Relaxed surfaces of Ho2Ge2O7 (C2/m)

Miller indices refer to the conventional cell with roughly a = 6.9 Å, b = 9.1 Å, c = 5.0 Å, beta = 102.4°. A slab's termination, or an adsorbate's site, needn't be the most stable one. Unless it was free, the lattice is the bulk crystal's, which may come from another functional.

A (110) slab (4 Ge, 4 Ho and 14 O atoms), relaxed in r2SCAN:
22
Lattice="4.9518 0 0 0.7327 5.6724 0 0 0 25.1299" pbc="T T F"
O 2.128 2.134 7.661
O 4.431 5.266 8.06
Ho 0.596 3.464 8.372
Ge 3.021 1.057 8.678
O 4.306 2.064 9.404
O 1.959 0.642 10.075
O 1.448 3.712 10.307
Ge 2.43 4.908 11.137
Ho 5.107 2.168 11.503
O 3.83 4.15 11.836
O 0.737 0.13 12.297
O 3.482 1.464 12.833
O 1.121 3.116 13.294
Ho 4.797 5.098 13.627
Ge 2.522 2.359 13.993
O 3.504 3.554 14.823
O 2.26 0.951 15.055
O 5.598 5.202 15.726
Ge 1.198 0.537 16.452
Ho 4.356 3.802 16.758
O 0.52 2 17.07
O 2.824 5.132 17.469

A (20-1) slab (16 Ge, 16 Ho and 56 O atoms), relaxed in r2SCAN with the first 34 atoms held:
88
Lattice="7.0694 0 0 -2.4784 13.92 0 0 0 27.771" pbc="T T F"
O 4.815 1.888 12.104
O 3.576 8.848 12.104
Ge 3.479 3.008 12.178
Ge 2.239 9.968 12.178
Ho -0.068 2.355 12.332
Ho 3.5 6.614 12.332
Ho -1.307 9.315 12.332
Ho 2.261 13.574 12.332
Ge -0.046 5.961 12.485
Ge -1.286 12.921 12.485
O 6.926 0.12 12.559
O 5.687 7.08 12.559
O -0.416 4.39 13.163
O 1.435 6.6 13.163
O -1.655 11.35 13.163
O 0.196 13.56 13.163
O 3.194 3.247 13.885
O 1.955 10.207 13.885
O -0.266 2.103 14.608
O 3.713 6.853 14.608
O -1.505 9.063 14.608
O 2.474 13.813 14.608
O -0.538 6.373 15.212
O -1.777 13.333 15.212
Ge 6.434 0.532 15.286
Ge 5.195 7.492 15.286
Ho -0.614 4.139 15.439
Ho 1.648 6.839 15.439
Ho -1.853 11.099 15.439
Ho 0.409 13.799 15.439
Ge 2.909 3.485 15.593
Ge 1.67 10.445 15.593
O 1.572 4.605 15.667
O 0.333 11.565 15.667
O 5.552 0.288 7.909
O 5.947 5.085 8.59
O 0.744 7.259 8.613
O 1.915 0.189 8.657
O 1.787 4.47 8.729
O 0.563 11.407 8.678
O 4.75 11.728 8.67
Ho 2.709 12.252 8.954
Ge 0.451 5.615 9.084
Ge -0.83 12.467 9.117
Ge 5.244 1.337 9.241
Ho 1.693 2.167 9.243
O 3.961 2.589 9.168
O 2.705 9.621 9.204
Ho 3.992 4.786 9.269
Ho 0.508 9.248 9.262
Ge 3.876 8.615 9.887
O 6.685 2.092 10.003
O 3.622 6.925 10.071
O -1.563 9.084 10.09
O 2.176 13.913 10.253
O 0.496 5.544 10.876
O -0.762 12.357 10.902
O 1.994 2.428 11.449
O 2.61 11.491 11.442
O 3.855 4.586 11.483
O 0.791 9.247 11.483
O 2.538 1.962 16.329
O 4.358 4.207 16.288
O 1.294 8.867 16.288
O 3.154 11.025 16.322
O 5.91 1.096 16.869
O 4.652 7.909 16.895
O 0.494 13.461 17.518
O -0.359 4.369 17.681
O 1.526 6.528 17.7
O -1.536 11.361 17.768
Ge 1.273 4.838 17.884
Ho 4.64 4.205 18.509
Ho 1.157 8.668 18.502
Ho 3.455 11.287 18.528
Ge -0.096 12.116 18.53
O 2.443 3.833 18.567
O 1.188 10.864 18.603
Ge 5.978 0.986 18.654
Ge 4.697 7.838 18.687
Ho 2.439 1.202 18.817
O 3.361 8.984 19.042
O 0.398 1.725 19.101
O 4.585 2.046 19.093
O 3.233 13.264 19.114
O 4.404 6.194 19.158
O -0.799 8.368 19.181
O -0.404 13.165 19.862

A (132) slab (12 Ge, 12 Ho and 42 O atoms), relaxed in r2SCAN with the first 22 atoms held:
66
Lattice="8.0305 0 0 3.3111 10.8898 0 0 0 24.7482" pbc="T T F"
O 1.01 0.482 11.25
O 1.39 3.31 11.235
O 3.298 7.658 11.167
Ge 7.493 1.285 11.413
Ho 2.955 1.702 11.356
O 6.278 0.033 11.5
Ho 4.882 9.254 11.643
Ge 8.374 9.671 11.587
O 6.827 10.474 11.75
O 4.538 3.298 11.833
O 6.446 7.646 11.764
O 7.41 2.18 12.916
O 8.433 5.894 12.998
O 8.814 8.722 12.984
Ho 2.348 7.114 13.105
O 5.671 5.445 13.248
Ge 6.886 6.697 13.161
Ge 4.456 4.193 13.335
Ho 8.994 3.776 13.392
O 2.528 2.168 13.513
O 2.908 4.996 13.498
O 3.931 8.71 13.581
O 4.646 10.74 7.456
O 5.958 2.514 7.627
O 6.945 8.237 7.644
O 7.394 10.724 7.612
Ge 5.909 9.699 7.995
Ho 8.081 1.549 8.051
Ho 9.078 8.965 8.103
Ge 5.08 1.141 8.269
O 2.713 7.684 8.269
O 6.484 0.045 8.445
O 1.223 3.274 8.417
O 4.174 1.897 9.548
O 4.765 5.892 9.478
O 5.404 9.009 9.536
Ge 3.223 6.774 9.643
Ho 6.678 7.12 9.638
Ho 5.487 3.752 9.807
Ge 8.964 4.245 9.814
O 7.343 4.984 9.812
O 7.147 2.24 10.013
O 1.908 5.68 10.018
O 8.395 8.698 10.101
O 6.865 7.67 14.647
O 4.802 3.238 14.736
O 5.321 10.688 14.731
O 4.606 0.494 14.936
Ge 2.985 1.233 14.934
Ho 6.462 1.726 14.942
Ho 8.582 9.248 15.11
Ge 4.006 9.594 15.106
O 7.774 3.581 15.2
O 9.856 7.358 15.212
O 10.495 10.476 15.27
O 2.696 2.204 16.331
O 5.465 5.434 16.303
Ge 6.869 4.337 16.479
O 4.517 8.683 16.479
Ho 6.182 7.403 16.645
Ho 3.867 3.929 16.698
Ge 9.35 6.669 16.753
O 5.99 2.965 17.121
O 7.866 5.643 17.136
O 8.315 8.131 17.104
O 2.583 5.627 17.292

A (111) slab (8 Ge, 8 Ho and 28 O atoms), relaxed in r2SCAN:
44
Lattice="5.7195 0 0 0.8525 7.9851 0 0 0 27.9029" pbc="T T F"
O 3.995 1.045 7.804
O 3.71 4.685 8.261
O 1.103 6.22 8.343
Ho 5.097 3.016 8.414
Ge 5.925 7.76 8.578
O 0.569 0.987 8.809
O 1.373 3.467 9.105
Ge 2.246 5.011 9.137
Ho 2.494 1.283 9.568
O 4.747 7.481 9.829
O 4.083 2.647 10.271
O 2.556 5.405 10.844
O 2.061 0.464 11.58
Ho 4.327 6.596 11.709
Ge 4.424 3.091 11.918
O 5.305 4.594 11.931
O 5.479 1.904 12.61
O 6.301 7.042 12.644
Ge 0.764 0.464 12.753
Ho 1.557 4.93 12.857
O 3.03 3.194 12.958
O 3.095 6.376 13.533
O 1.356 0.81 14.37
O 1.42 3.992 14.945
Ho 2.893 2.256 15.045
Ge 3.687 6.722 15.15
O 3.869 0.143 15.259
O 4.691 5.282 15.293
O 4.865 2.591 15.972
Ge 5.747 4.095 15.985
Ho 0.124 0.589 16.194
O 2.39 6.721 16.323
O 1.895 1.781 17.059
O 6.088 4.538 17.632
O 6.275 7.69 18.074
Ho 1.957 5.903 18.335
Ge 2.205 2.175 18.766
O 3.078 3.718 18.798
O 3.882 6.199 19.094
Ge 5.098 7.411 19.325
Ho 5.073 4.17 19.489
O 3.348 0.965 19.56
O 0.741 2.5 19.642
O 6.175 6.14 20.099
